Relaxed structures from a DFT study of an adatom of Li on free-standing monolayer 2H-MoSe2

They can include metastable forms and reference structures, such as a clean host or a free molecule. Learned potentials proposed many of the starting structures, and made any amorphous part.

A slab (LiMo36Se72, charge +2, net moment 1 μB), relaxed in r2SCAN+rVV10:
109
Lattice="19.822 0 0 -9.911 17.1663 0 0 0 19" pbc="T T F"
Se -0.002 1.904 7.017
Se 3.304 1.908 6.993
Se 6.602 1.908 6.973
Se 9.909 1.911 6.966
Se 13.217 1.908 6.973
Se 16.515 1.905 6.993
Se -1.652 4.759 6.985
Se 1.651 4.758 6.986
Se 4.955 4.768 6.977
Se 8.261 4.768 6.967
Se 11.56 4.767 6.966
Se 14.865 4.768 6.975
Se -3.305 7.624 6.968
Se 0 7.624 6.975
Se 3.307 7.625 6.971
Se 6.606 7.627 6.968
Se 9.91 7.632 6.965
Se 13.217 7.628 6.966
Se -4.957 10.492 6.966
Se -1.649 10.488 6.966
Se 1.653 10.487 6.968
Se 4.957 10.492 6.97
Se 8.263 10.49 6.975
Se 11.559 10.489 6.973
Se -6.613 13.352 6.983
Se -3.31 13.352 6.969
Se 0 13.354 6.965
Se 3.311 13.352 6.971
Se 6.613 13.352 6.987
Se 9.909 13.353 6.989
Se -8.265 16.213 7.014
Se -4.963 16.22 6.982
Se -1.653 16.214 6.968
Se 1.651 16.212 6.969
Se 4.959 16.22 6.985
Se 8.263 16.214 7.014
Mo 6.611 0.001 8.633
Mo 9.91 0.005 8.626
Mo 13.206 0.003 8.635
Mo 4.962 2.866 8.643
Mo 8.257 2.862 8.628
Mo 11.562 2.86 8.628
Mo 14.858 2.865 8.643
Mo -3.305 5.723 8.636
Mo 0 5.72 8.642
Mo 3.303 5.723 8.638
Mo 6.613 5.721 8.63
Mo 9.911 5.726 8.626
Mo 13.208 5.722 8.628
Mo -4.955 8.585 8.627
Mo -1.657 8.581 8.628
Mo 1.657 8.58 8.63
Mo 4.957 8.585 8.63
Mo 8.258 8.579 8.63
Mo 11.565 8.577 8.628
Mo -3.302 11.441 8.626
Mo 0.002 11.447 8.625
Mo 3.302 11.443 8.629
Mo 6.609 11.435 8.636
Mo 9.912 11.442 8.642
Mo 13.214 11.436 8.633
Mo -4.955 14.309 8.637
Mo -1.655 14.304 8.626
Mo 1.654 14.303 8.627
Mo 4.955 14.308 8.64
Mo -0.001 0 8.675
Mo 3.311 0.008 8.658
Mo 16.508 0.007 8.659
Mo 1.666 2.863 8.661
Mo 18.151 2.864 8.66
Mo 8.262 14.291 8.658
Mo 11.559 14.288 8.656
Se -0.002 1.939 10.32
Se 3.325 1.917 10.315
Se 6.618 1.908 10.295
Se 9.909 1.91 10.287
Se 13.202 1.909 10.296
Se 16.494 1.917 10.314
Se -1.661 4.785 10.304
Se 1.658 4.784 10.306
Se 4.964 4.779 10.296
Se 8.265 4.769 10.288
Se 11.557 4.768 10.287
Se 14.856 4.779 10.294
Se -3.308 7.634 10.291
Se -0.001 7.637 10.291
Se 3.309 7.634 10.292
Se 6.607 7.627 10.289
Se 9.911 7.628 10.288
Se 13.217 7.628 10.287
Se -4.951 10.487 10.289
Se -1.648 10.491 10.285
Se 1.649 10.49 10.287
Se 4.951 10.488 10.291
Se 8.259 10.478 10.295
Se 11.566 10.476 10.293
Se -6.593 13.333 10.298
Se -3.3 13.346 10.288
Se 3.299 13.347 10.292
Se 6.595 13.333 10.301
Se 9.911 13.33 10.314
Se -0.001 13.353 10.285
Se -8.233 16.193 10.319
Se -4.936 16.212 10.3
Se -1.645 16.21 10.287
Se 1.642 16.21 10.288
Se 4.932 16.213 10.303
Se 8.231 16.195 10.321
Li 0.012 0.007 12.035

A slab (LiMo36Se72, charge +1), relaxed in r2SCAN+rVV10:
109
Lattice="19.822 0 0 -9.911 17.1663 0 0 0 19" pbc="T T F"
Se 3.307 1.908 7.041
Se 6.608 1.909 7.028
Se 9.912 1.909 7.023
Se 13.216 1.91 7.028
Se 16.517 1.909 7.041
Se -1.654 4.763 7.036
Se 1.655 4.762 7.036
Se 4.958 4.766 7.028
Se 8.261 4.768 7.022
Se 11.563 4.769 7.022
Se 14.865 4.767 7.028
Se -3.305 7.628 7.024
Se 0 7.624 7.026
Se 3.305 7.627 7.023
Se 6.609 7.628 7.022
Se 9.911 7.628 7.022
Se 13.213 7.628 7.023
Se -4.958 10.49 7.024
Se -1.653 10.49 7.022
Se 1.653 10.49 7.022
Se 4.958 10.49 7.024
Se 8.262 10.489 7.028
Se 11.56 10.489 7.028
Se 9.912 13.347 7.041
Se -6.613 13.351 7.036
Se -3.308 13.354 7.027
Se 0.001 13.353 7.022
Se 3.309 13.354 7.026
Se 6.614 13.351 7.036
Se -4.959 16.217 7.036
Se -1.652 16.215 7.024
Se 1.654 16.215 7.024
Se 4.961 16.217 7.037
Se 0.001 1.903 7.063
Se -8.262 16.213 7.063
Se 8.263 16.214 7.063
Mo 0 -0.001 8.722
Mo 3.315 0.011 8.706
Mo 6.612 0.002 8.687
Mo 9.912 0.001 8.681
Mo 13.212 0.003 8.687
Mo 16.509 0.011 8.706
Mo 1.668 2.865 8.705
Mo 4.961 2.864 8.693
Mo 8.262 2.863 8.682
Mo 11.562 2.863 8.682
Mo 14.862 2.864 8.694
Mo 18.157 2.865 8.706
Mo 0 5.719 8.69
Mo 3.309 5.724 8.687
Mo 6.611 5.722 8.682
Mo 9.912 5.721 8.68
Mo 13.212 5.723 8.682
Mo 16.514 5.725 8.687
Mo -1.653 8.582 8.681
Mo 1.653 8.582 8.681
Mo 4.958 8.582 8.68
Mo 8.26 8.579 8.682
Mo 11.562 8.58 8.682
Mo 14.865 8.582 8.681
Mo -3.305 11.444 8.681
Mo 0 11.444 8.679
Mo 3.305 11.444 8.681
Mo 6.608 11.438 8.687
Mo 9.911 11.437 8.694
Mo 13.214 11.438 8.687
Mo -4.957 14.306 8.691
Mo -1.652 14.306 8.681
Mo 1.653 14.307 8.681
Mo 4.959 14.306 8.69
Mo 8.264 14.29 8.706
Mo 11.56 14.289 8.706
Se 6.619 1.91 10.345
Se 9.912 1.908 10.34
Se 13.205 1.91 10.346
Se 4.964 4.776 10.345
Se 8.263 4.769 10.34
Se 11.56 4.77 10.34
Se 14.859 4.777 10.345
Se -3.306 7.635 10.341
Se 0 7.633 10.341
Se 3.306 7.634 10.34
Se 6.609 7.628 10.339
Se 9.911 7.625 10.34
Se 13.214 7.629 10.34
Se -4.952 10.486 10.341
Se -1.651 10.491 10.337
Se 1.651 10.491 10.337
Se 4.953 10.485 10.34
Se 8.256 10.478 10.345
Se 11.566 10.479 10.346
Se -3.299 13.349 10.341
Se 3.301 13.349 10.341
Se 0.001 13.351 10.338
Se -1.645 16.212 10.341
Se 1.647 16.212 10.341
Se 0.001 1.945 10.362
Se 3.323 1.918 10.362
Se 16.501 1.919 10.362
Se -1.66 4.785 10.351
Se 1.661 4.785 10.35
Se -6.597 13.334 10.351
Se 6.598 13.334 10.351
Se 9.912 13.328 10.362
Se -8.226 16.192 10.362
Se -4.936 16.212 10.351
Se 4.938 16.212 10.35
Se 8.227 16.193 10.363
Li 0.002 -0.001 11.978

A slab (LiMo36Se72, charge +1), relaxed in r2SCAN+rVV10:
109
Lattice="19.822 0 0 -9.911 17.1663 0 0 0 19" pbc="T T F"
Se 0.005 1.909 7
Se 3.304 1.912 6.981
Se 6.608 1.909 6.971
Se 9.912 1.908 6.972
Se 13.215 1.912 6.982
Se 16.515 1.91 7.001
Se -1.652 4.764 6.984
Se 1.656 4.766 6.982
Se 4.957 4.769 6.973
Se 8.259 4.769 6.97
Se 11.561 4.769 6.974
Se 14.861 4.766 6.982
Se -3.305 7.625 6.974
Se 0.001 7.625 6.975
Se 3.305 7.628 6.972
Se 6.608 7.628 6.97
Se 9.91 7.628 6.97
Se 13.213 7.628 6.971
Se -4.957 10.489 6.97
Se -1.651 10.489 6.97
Se 1.654 10.49 6.971
Se 4.957 10.489 6.973
Se 8.259 10.488 6.973
Se 11.561 10.489 6.971
Se 6.612 13.349 6.982
Se 9.907 13.347 6.982
Se -6.61 13.351 6.974
Se -3.304 13.352 6.97
Se 0.003 13.352 6.971
Se 3.309 13.353 6.976
Se -8.262 16.213 6.984
Se -4.958 16.215 6.974
Se -1.651 16.214 6.97
Se 1.656 16.216 6.975
Se 4.96 16.214 6.986
Se 8.26 16.207 7
Mo 3.305 0.003 8.638
Mo 6.608 0.002 8.629
Mo 9.911 0.001 8.63
Mo 13.215 0.003 8.639
Mo 1.667 2.869 8.65
Mo 4.961 2.863 8.634
Mo 8.259 2.862 8.629
Mo 11.558 2.863 8.635
Mo 0.003 5.721 8.638
Mo 3.308 5.725 8.634
Mo 6.609 5.722 8.629
Mo 9.909 5.722 8.629
Mo 13.21 5.725 8.635
Mo 16.515 5.721 8.638
Mo -1.652 8.582 8.63
Mo 1.654 8.582 8.63
Mo 4.957 8.582 8.629
Mo 8.259 8.58 8.629
Mo 11.561 8.582 8.629
Mo 14.864 8.583 8.629
Mo -3.304 11.443 8.627
Mo 0.001 11.444 8.628
Mo 3.305 11.443 8.631
Mo 6.608 11.438 8.635
Mo 9.911 11.437 8.634
Mo 13.213 11.442 8.629
Mo -4.956 14.305 8.63
Mo -1.651 14.306 8.627
Mo 1.654 14.306 8.631
Mo 4.958 14.302 8.64
Mo 11.563 14.301 8.638
Mo -1.65 2.869 8.65
Mo 14.852 2.87 8.651
Mo 8.26 14.289 8.651
Mo -9.903 17.161 8.65
Mo 6.602 17.162 8.651
Se 0.018 1.916 10.304
Se 3.323 1.909 10.298
Se 6.613 1.907 10.289
Se 9.905 1.907 10.289
Se 13.196 1.91 10.299
Se 16.504 1.917 10.303
Se -1.652 4.783 10.299
Se 1.663 4.783 10.298
Se 4.963 4.772 10.291
Se 8.259 4.769 10.287
Se 11.556 4.772 10.291
Se 14.854 4.785 10.299
Se -3.306 7.635 10.289
Se 0.002 7.635 10.29
Se 3.307 7.634 10.289
Se 6.609 7.628 10.287
Se 9.91 7.628 10.287
Se 13.211 7.635 10.289
Se -4.955 10.491 10.286
Se -1.652 10.491 10.285
Se 1.651 10.49 10.287
Se 4.953 10.485 10.289
Se 8.259 10.481 10.291
Se 11.565 10.484 10.289
Se -6.602 13.345 10.289
Se 3.3 13.347 10.291
Se 6.601 13.333 10.299
Se 9.92 13.333 10.298
Se -3.302 13.351 10.285
Se 0 13.351 10.286
Se -8.245 16.204 10.299
Se -4.95 16.211 10.289
Se -1.652 16.212 10.286
Se 1.646 16.212 10.29
Se 4.944 16.205 10.3
Se 8.261 16.194 10.305
Li 18.168 0.959 12.03

A slab (LiMo36Se72, net moment 1 μB), relaxed in r2SCAN+rVV10:
109
Lattice="19.822 0 0 -9.911 17.1663 0 0 0 19" pbc="T T F"
Se 0 1.905 7.116
Se 3.308 1.91 7.084
Se 6.608 1.909 7.075
Se 9.911 1.909 7.067
Se 13.214 1.909 7.075
Se 16.514 1.909 7.084
Se -1.655 4.765 7.082
Se 1.655 4.765 7.082
Se 4.957 4.768 7.075
Se 8.26 4.768 7.067
Se 11.562 4.768 7.067
Se 14.865 4.768 7.075
Se -3.304 7.63 7.068
Se 0 7.627 7.071
Se 3.304 7.63 7.068
Se 6.609 7.628 7.067
Se 9.911 7.629 7.066
Se 13.213 7.628 7.067
Se -4.955 10.49 7.068
Se -1.652 10.49 7.066
Se 1.652 10.49 7.066
Se 4.955 10.49 7.068
Se 8.26 10.489 7.075
Se 11.562 10.489 7.075
Se 9.911 13.346 7.084
Se -6.612 13.35 7.082
Se -3.306 13.353 7.071
Se 0 13.352 7.066
Se 3.306 13.353 7.071
Se 6.612 13.35 7.083
Se -8.261 16.213 7.116
Se -4.957 16.217 7.083
Se -1.651 16.213 7.068
Se 1.652 16.213 7.068
Se 4.957 16.217 7.083
Se 8.261 16.213 7.116
Mo 6.616 0 8.73
Mo 9.911 0.002 8.724
Mo 13.206 0 8.73
Mo 1.678 2.869 8.75
Mo 4.96 2.863 8.738
Mo 8.263 2.864 8.725
Mo 11.559 2.864 8.725
Mo 14.862 2.864 8.738
Mo 18.144 2.869 8.75
Mo -3.307 5.729 8.73
Mo 0 5.725 8.734
Mo 3.307 5.729 8.73
Mo 6.612 5.724 8.725
Mo 9.911 5.722 8.723
Mo 13.21 5.724 8.725
Mo -1.652 8.584 8.724
Mo 1.652 8.584 8.724
Mo 4.957 8.582 8.724
Mo 8.26 8.578 8.725
Mo 11.562 8.578 8.725
Mo 14.865 8.582 8.724
Mo -6.603 11.437 8.73
Mo -3.302 11.443 8.724
Mo 0 11.444 8.722
Mo 3.302 11.443 8.724
Mo 6.603 11.437 8.73
Mo 9.911 11.439 8.738
Mo -4.953 14.303 8.735
Mo -1.65 14.305 8.724
Mo 1.65 14.305 8.724
Mo 4.952 14.304 8.735
Mo 8.266 14.277 8.75
Mo 11.556 14.277 8.75
Mo 0 0.001 8.772
Mo 3.324 0.019 8.75
Mo 16.499 0.019 8.75
Se 3.326 1.92 10.408
Se 6.62 1.909 10.386
Se 9.911 1.908 10.381
Se 13.202 1.909 10.386
Se 16.496 1.92 10.408
Se 0 1.958 10.403
Se -1.662 4.788 10.392
Se 1.662 4.788 10.392
Se 4.963 4.779 10.385
Se 8.262 4.77 10.381
Se 11.56 4.77 10.381
Se 14.859 4.779 10.385
Se -3.305 7.637 10.382
Se 0 7.637 10.382
Se 3.305 7.637 10.382
Se 6.608 7.629 10.381
Se 9.911 7.626 10.381
Se 13.214 7.629 10.381
Se -4.95 10.485 10.382
Se -1.65 10.491 10.379
Se 1.65 10.491 10.379
Se 4.95 10.485 10.382
Se 8.254 10.478 10.385
Se 11.568 10.478 10.385
Se -6.595 13.332 10.392
Se -3.296 13.347 10.383
Se 0 13.35 10.379
Se 3.296 13.347 10.383
Se 6.595 13.333 10.392
Se 9.911 13.325 10.408
Se -8.217 16.187 10.402
Se -4.933 16.211 10.392
Se -1.645 16.21 10.383
Se 1.645 16.21 10.383
Se 4.933 16.212 10.392
Se 8.217 16.187 10.402
Li 0.001 0.001 11.934

A slab (LiMo36Se72, net moment 1 μB), relaxed in r2SCAN+rVV10:
109
Lattice="19.822 0 0 -9.911 17.1663 0 0 0 19" pbc="T T F"
Se 3.307 1.909 7.036
Se 6.609 1.907 7.024
Se 9.91 1.905 7.024
Se 13.211 1.91 7.032
Se -1.651 4.766 7.039
Se 1.656 4.768 7.034
Se 4.958 4.767 7.025
Se 8.26 4.768 7.022
Se 11.561 4.768 7.026
Se 14.861 4.767 7.033
Se -3.304 7.626 7.028
Se 0.001 7.625 7.028
Se 3.306 7.627 7.025
Se 6.609 7.627 7.022
Se 9.911 7.627 7.022
Se 13.215 7.628 7.024
Se -4.956 10.487 7.023
Se -1.651 10.487 7.023
Se 1.652 10.488 7.023
Se 4.957 10.487 7.026
Se 8.261 10.486 7.027
Se 11.562 10.487 7.025
Se -6.609 13.349 7.029
Se -3.305 13.349 7.023
Se 0.001 13.349 7.023
Se 3.306 13.348 7.028
Se 6.609 13.345 7.035
Se 9.908 13.345 7.037
Se -8.26 16.21 7.037
Se -4.956 16.211 7.028
Se -1.652 16.21 7.023
Se 1.652 16.212 7.028
Se 4.955 16.209 7.038
Se 0.006 1.906 7.056
Se 16.513 1.908 7.058
Se 8.261 16.202 7.056
Mo 6.61 -0.001 8.68
Mo 13.209 0.002 8.689
Mo -1.647 2.872 8.702
Mo 1.671 2.872 8.699
Mo 4.964 2.862 8.684
Mo 8.26 2.861 8.679
Mo 11.556 2.861 8.684
Mo 14.843 2.872 8.697
Mo 0.003 5.723 8.69
Mo 3.311 5.723 8.685
Mo 6.61 5.721 8.68
Mo 9.909 5.722 8.68
Mo 13.21 5.725 8.685
Mo 16.513 5.722 8.69
Mo -4.957 8.583 8.681
Mo -1.65 8.582 8.682
Mo 1.653 8.583 8.681
Mo 4.958 8.579 8.68
Mo 8.26 8.579 8.68
Mo 11.562 8.579 8.68
Mo -3.304 11.441 8.679
Mo 0 11.441 8.679
Mo 3.302 11.439 8.681
Mo 6.609 11.435 8.686
Mo 9.913 11.434 8.686
Mo 13.215 11.439 8.681
Mo -8.257 14.301 8.69
Mo -4.954 14.302 8.681
Mo -1.652 14.303 8.678
Mo 1.651 14.301 8.681
Mo 4.955 14.297 8.69
Mo 8.258 14.28 8.701
Mo -9.898 17.155 8.701
Mo -6.603 17.162 8.689
Mo -0.003 17.164 8.68
Mo 6.596 17.152 8.7
Se 0.026 1.916 10.349
Se 3.327 1.907 10.344
Se 6.615 1.906 10.337
Se 9.904 1.904 10.337
Se 13.193 1.909 10.346
Se 16.492 1.918 10.345
Se -1.651 4.785 10.348
Se 1.664 4.785 10.346
Se 4.964 4.77 10.339
Se 8.26 4.768 10.335
Se 11.555 4.771 10.338
Se 14.853 4.783 10.347
Se -3.306 7.635 10.339
Se 0.003 7.635 10.34
Se 3.308 7.633 10.337
Se 6.609 7.627 10.336
Se 9.91 7.626 10.336
Se 13.213 7.633 10.338
Se -4.954 10.488 10.336
Se -1.651 10.49 10.335
Se 1.65 10.489 10.336
Se 4.953 10.482 10.337
Se 8.261 10.479 10.34
Se 11.566 10.482 10.338
Se -6.6 13.343 10.339
Se -3.302 13.348 10.335
Se -0.002 13.347 10.335
Se 3.298 13.343 10.339
Se 6.597 13.329 10.348
Se 9.921 13.329 10.346
Se -8.243 16.202 10.35
Se -4.947 16.207 10.339
Se -1.651 16.209 10.335
Se 1.644 16.208 10.337
Se 4.938 16.201 10.347
Se 8.261 16.183 10.349
Li 18.161 0.968 11.978

A slab (LiMo36Se72, charge +1), relaxed in HSE06:
109
Lattice="19.6876 0 0 -9.8438 17.05 0 0 0 19" pbc="T T F"
Se 6.562 1.897 7.047
Se 9.844 1.896 7.04
Se 13.126 1.896 7.047
Se 4.924 4.734 7.047
Se 8.204 4.736 7.039
Se 11.485 4.736 7.039
Se 14.765 4.734 7.047
Se -3.282 7.576 7.041
Se 0.001 7.571 7.045
Se 3.283 7.576 7.041
Se 6.565 7.577 7.04
Se 9.844 7.577 7.039
Se 13.124 7.577 7.04
Se -4.924 10.419 7.041
Se -1.641 10.418 7.039
Se 1.642 10.419 7.039
Se 4.925 10.419 7.042
Se 8.206 10.419 7.047
Se 11.483 10.419 7.047
Se -3.286 13.264 7.045
Se 0.001 13.262 7.039
Se 3.287 13.264 7.045
Se -1.641 16.105 7.041
Se 1.642 16.105 7.042
Se 0.001 1.889 7.088
Se 3.284 1.895 7.062
Se 16.405 1.895 7.062
Se -1.643 4.73 7.056
Se 1.644 4.73 7.056
Se -6.569 13.262 7.056
Se 6.57 13.262 7.056
Se 9.844 13.259 7.062
Se -8.207 16.105 7.087
Se -4.926 16.108 7.056
Se 4.927 16.108 7.057
Se 8.208 16.105 7.088
Mo 0.001 0 8.741
Mo 3.293 0.011 8.721
Mo 6.568 0.002 8.699
Mo 9.844 0.001 8.691
Mo 13.121 0.002 8.699
Mo 16.395 0.011 8.721
Mo 1.657 2.846 8.721
Mo 4.928 2.845 8.706
Mo 8.206 2.844 8.693
Mo 11.483 2.844 8.693
Mo 14.761 2.845 8.706
Mo 18.032 2.846 8.721
Mo 0.001 5.681 8.703
Mo 3.286 5.686 8.699
Mo 6.566 5.684 8.693
Mo 9.845 5.683 8.69
Mo 13.123 5.684 8.693
Mo 16.403 5.686 8.699
Mo -4.923 8.524 8.691
Mo -1.641 8.524 8.692
Mo 1.642 8.524 8.692
Mo 4.924 8.524 8.691
Mo 8.205 8.522 8.693
Mo 11.484 8.522 8.693
Mo -3.282 11.366 8.692
Mo 0.001 11.366 8.689
Mo 3.283 11.366 8.692
Mo 6.563 11.361 8.699
Mo 9.844 11.36 8.706
Mo 13.126 11.361 8.699
Mo -4.923 14.209 8.703
Mo -1.64 14.209 8.692
Mo 1.641 14.209 8.692
Mo 4.924 14.209 8.703
Mo 8.207 14.193 8.721
Mo 11.481 14.193 8.721
Se 6.576 1.897 10.35
Se 9.844 1.895 10.343
Se 13.113 1.897 10.35
Se 4.932 4.745 10.35
Se 8.207 4.738 10.343
Se 11.482 4.738 10.343
Se 14.757 4.745 10.35
Se -3.283 7.584 10.345
Se 0.001 7.584 10.345
Se 3.284 7.584 10.345
Se 6.564 7.577 10.343
Se 9.844 7.574 10.343
Se 13.125 7.577 10.343
Se -4.917 10.414 10.345
Se -1.639 10.42 10.34
Se 1.64 10.42 10.341
Se 4.918 10.414 10.345
Se 8.2 10.407 10.35
Se 11.489 10.407 10.35
Se -3.276 13.258 10.345
Se 0.001 13.26 10.341
Se 3.277 13.258 10.345
Se -1.633 16.102 10.345
Se 1.634 16.102 10.345
Se 0.001 1.936 10.37
Se 3.303 1.906 10.369
Se 16.386 1.906 10.369
Se -1.65 4.755 10.357
Se 1.651 4.755 10.357
Se -6.55 13.243 10.357
Se 6.551 13.243 10.357
Se 9.844 13.237 10.369
Se -8.166 16.082 10.37
Se -4.9 16.101 10.356
Se 4.901 16.101 10.357
Se 8.168 16.081 10.37
Li 0 0 11.961

A slab (LiMo36Se72, charge +1), relaxed in HSE06:
109
Lattice="19.6876 0 0 -9.8438 17.05 0 0 0 19" pbc="T T F"
Se 0.005 1.897 7.017
Se 3.281 1.9 6.997
Se 6.563 1.897 6.984
Se 9.844 1.897 6.984
Se 13.126 1.9 6.996
Se 16.402 1.897 7.017
Se -1.64 4.732 7
Se 1.645 4.733 6.998
Se 4.923 4.737 6.987
Se 8.204 4.738 6.982
Se 11.484 4.737 6.987
Se 14.762 4.733 6.997
Se -3.283 7.574 6.988
Se 0.002 7.573 6.988
Se 3.284 7.577 6.985
Se 6.564 7.577 6.983
Se 9.843 7.577 6.983
Se 13.123 7.577 6.985
Se -4.924 10.418 6.982
Se -1.64 10.417 6.981
Se 1.643 10.418 6.982
Se 4.924 10.419 6.984
Se 8.204 10.418 6.987
Se 11.483 10.419 6.985
Se -6.567 13.262 6.988
Se -3.283 13.262 6.981
Se 0.002 13.262 6.981
Se 3.286 13.262 6.987
Se 6.568 13.259 6.997
Se 9.839 13.259 6.998
Se -8.206 16.105 7
Se -4.925 16.106 6.988
Se -1.64 16.105 6.982
Se 1.644 16.106 6.987
Se 4.926 16.105 7
Se 8.204 16.098 7.016
Mo 3.283 0.003 8.646
Mo 6.564 0.002 8.635
Mo 9.843 0.002 8.634
Mo 13.124 0.003 8.645
Mo 4.928 2.844 8.642
Mo 8.204 2.844 8.634
Mo 11.48 2.844 8.641
Mo 0.003 5.683 8.646
Mo 3.286 5.687 8.642
Mo 6.565 5.685 8.635
Mo 9.842 5.684 8.635
Mo 13.121 5.687 8.641
Mo 16.404 5.683 8.646
Mo -4.924 8.525 8.635
Mo -1.64 8.524 8.635
Mo 1.643 8.525 8.635
Mo 4.924 8.524 8.635
Mo 8.203 8.523 8.635
Mo 11.483 8.524 8.635
Mo -6.563 11.365 8.635
Mo -3.281 11.366 8.631
Mo 0.001 11.366 8.631
Mo 3.283 11.365 8.635
Mo 6.562 11.361 8.641
Mo 9.845 11.361 8.642
Mo -4.922 14.209 8.635
Mo -1.64 14.209 8.631
Mo 1.642 14.209 8.634
Mo 4.924 14.206 8.646
Mo 11.484 14.206 8.646
Mo 1.655 2.85 8.66
Mo 14.752 2.85 8.659
Mo -1.64 2.85 8.66
Mo 8.203 14.192 8.66
Mo -9.836 17.046 8.66
Mo 6.556 17.046 8.659
Se 0.016 1.904 10.305
Se 3.303 1.896 10.299
Se 6.57 1.895 10.288
Se 9.837 1.894 10.287
Se 13.104 1.896 10.299
Se 16.391 1.904 10.304
Se 4.93 4.741 10.291
Se 8.204 4.737 10.286
Se 11.477 4.741 10.29
Se -1.64 4.753 10.3
Se 1.653 4.754 10.299
Se 14.754 4.754 10.299
Se -3.283 7.586 10.289
Se 0.002 7.586 10.289
Se 3.285 7.584 10.288
Se 6.564 7.577 10.286
Se 9.843 7.577 10.286
Se 13.122 7.584 10.288
Se -4.92 10.42 10.284
Se -1.64 10.422 10.282
Se 1.64 10.42 10.284
Se 4.919 10.414 10.288
Se 8.203 10.411 10.291
Se 11.488 10.414 10.288
Se 6.553 13.242 10.299
Se 9.853 13.242 10.299
Se -6.556 13.256 10.289
Se -3.279 13.26 10.282
Se -0.001 13.26 10.282
Se 3.276 13.256 10.288
Se -8.188 16.094 10.301
Se -4.914 16.101 10.288
Se -1.64 16.101 10.284
Se 1.633 16.101 10.288
Se 4.908 16.094 10.299
Se 8.204 16.084 10.305
Li 18.044 0.948 12.019

A slab (LiMo36Se72, net moment 1 μB), relaxed in HSE06:
109
Lattice="19.6876 0 0 -9.8438 17.05 0 0 0 19" pbc="T T F"
Se 0.001 1.897 7.133
Se 3.29 1.9 7.1
Se 6.565 1.896 7.092
Se 9.844 1.895 7.084
Se 13.123 1.895 7.092
Se 16.399 1.899 7.1
Se -1.643 4.737 7.099
Se 1.645 4.737 7.1
Se 4.924 4.739 7.094
Se 8.204 4.737 7.084
Se 11.484 4.737 7.084
Se 14.765 4.738 7.092
Se -3.28 7.581 7.085
Se 0.001 7.578 7.089
Se 3.281 7.581 7.086
Se 6.563 7.578 7.086
Se 9.844 7.577 7.085
Se 13.125 7.578 7.085
Se -4.919 10.418 7.084
Se -1.639 10.42 7.083
Se 1.641 10.419 7.084
Se 4.92 10.418 7.085
Se 8.203 10.417 7.094
Se 11.486 10.417 7.093
Se -6.564 13.258 7.098
Se -3.281 13.261 7.088
Se 0.001 13.26 7.083
Se 3.282 13.261 7.089
Se 6.565 13.258 7.099
Se 9.843 13.25 7.1
Se -8.203 16.102 7.133
Se -4.921 16.106 7.098
Se -1.638 16.101 7.083
Se 1.639 16.101 7.084
Se 4.921 16.106 7.099
Se 8.204 16.102 7.134
Mo 9.844 0 8.734
Mo 4.929 2.846 8.748
Mo 8.208 2.844 8.736
Mo 11.48 2.844 8.735
Mo 14.759 2.846 8.747
Mo -3.283 5.695 8.741
Mo 0 5.689 8.746
Mo 3.285 5.696 8.742
Mo 6.568 5.686 8.737
Mo 9.844 5.683 8.734
Mo 13.121 5.686 8.736
Mo -4.921 8.525 8.735
Mo -1.64 8.529 8.736
Mo 1.641 8.528 8.736
Mo 4.922 8.526 8.736
Mo 8.204 8.519 8.737
Mo 11.485 8.519 8.737
Mo -6.553 11.359 8.74
Mo -3.278 11.365 8.735
Mo 0 11.367 8.733
Mo 3.279 11.365 8.736
Mo 6.554 11.359 8.741
Mo 9.845 11.358 8.749
Mo -4.916 14.206 8.744
Mo -1.637 14.207 8.734
Mo 1.638 14.207 8.735
Mo 4.918 14.205 8.745
Mo -3.27 17.046 8.739
Mo 3.27 17.047 8.74
Mo 0 0.004 8.78
Mo 3.313 0.026 8.758
Mo 16.375 0.026 8.759
Mo 1.679 2.857 8.76
Mo 18.01 2.857 8.759
Mo 8.21 14.166 8.76
Mo 11.478 14.165 8.758
Se -0.001 1.949 10.405
Se 3.308 1.909 10.412
Se 6.577 1.895 10.388
Se 9.844 1.894 10.385
Se 13.111 1.895 10.388
Se 16.381 1.91 10.411
Se 4.93 4.748 10.39
Se 8.207 4.737 10.386
Se 11.482 4.737 10.385
Se 14.758 4.748 10.388
Se -1.651 4.759 10.396
Se 1.652 4.76 10.397
Se -3.282 7.587 10.388
Se 0 7.588 10.388
Se 3.283 7.588 10.389
Se 6.563 7.578 10.386
Se 9.845 7.574 10.386
Se 13.126 7.578 10.385
Se -4.914 10.414 10.388
Se -1.638 10.421 10.385
Se 1.639 10.421 10.385
Se 4.915 10.415 10.389
Se 8.197 10.407 10.39
Se 11.492 10.407 10.389
Se -6.548 13.241 10.395
Se 6.548 13.241 10.397
Se 9.844 13.231 10.412
Se -3.272 13.257 10.386
Se 0 13.259 10.385
Se 3.273 13.257 10.387
Se -8.157 16.077 10.403
Se -4.898 16.101 10.394
Se -1.632 16.099 10.386
Se 1.632 16.099 10.387
Se 4.898 16.101 10.395
Se 8.158 16.076 10.404
Li 0.003 -0.001 11.917
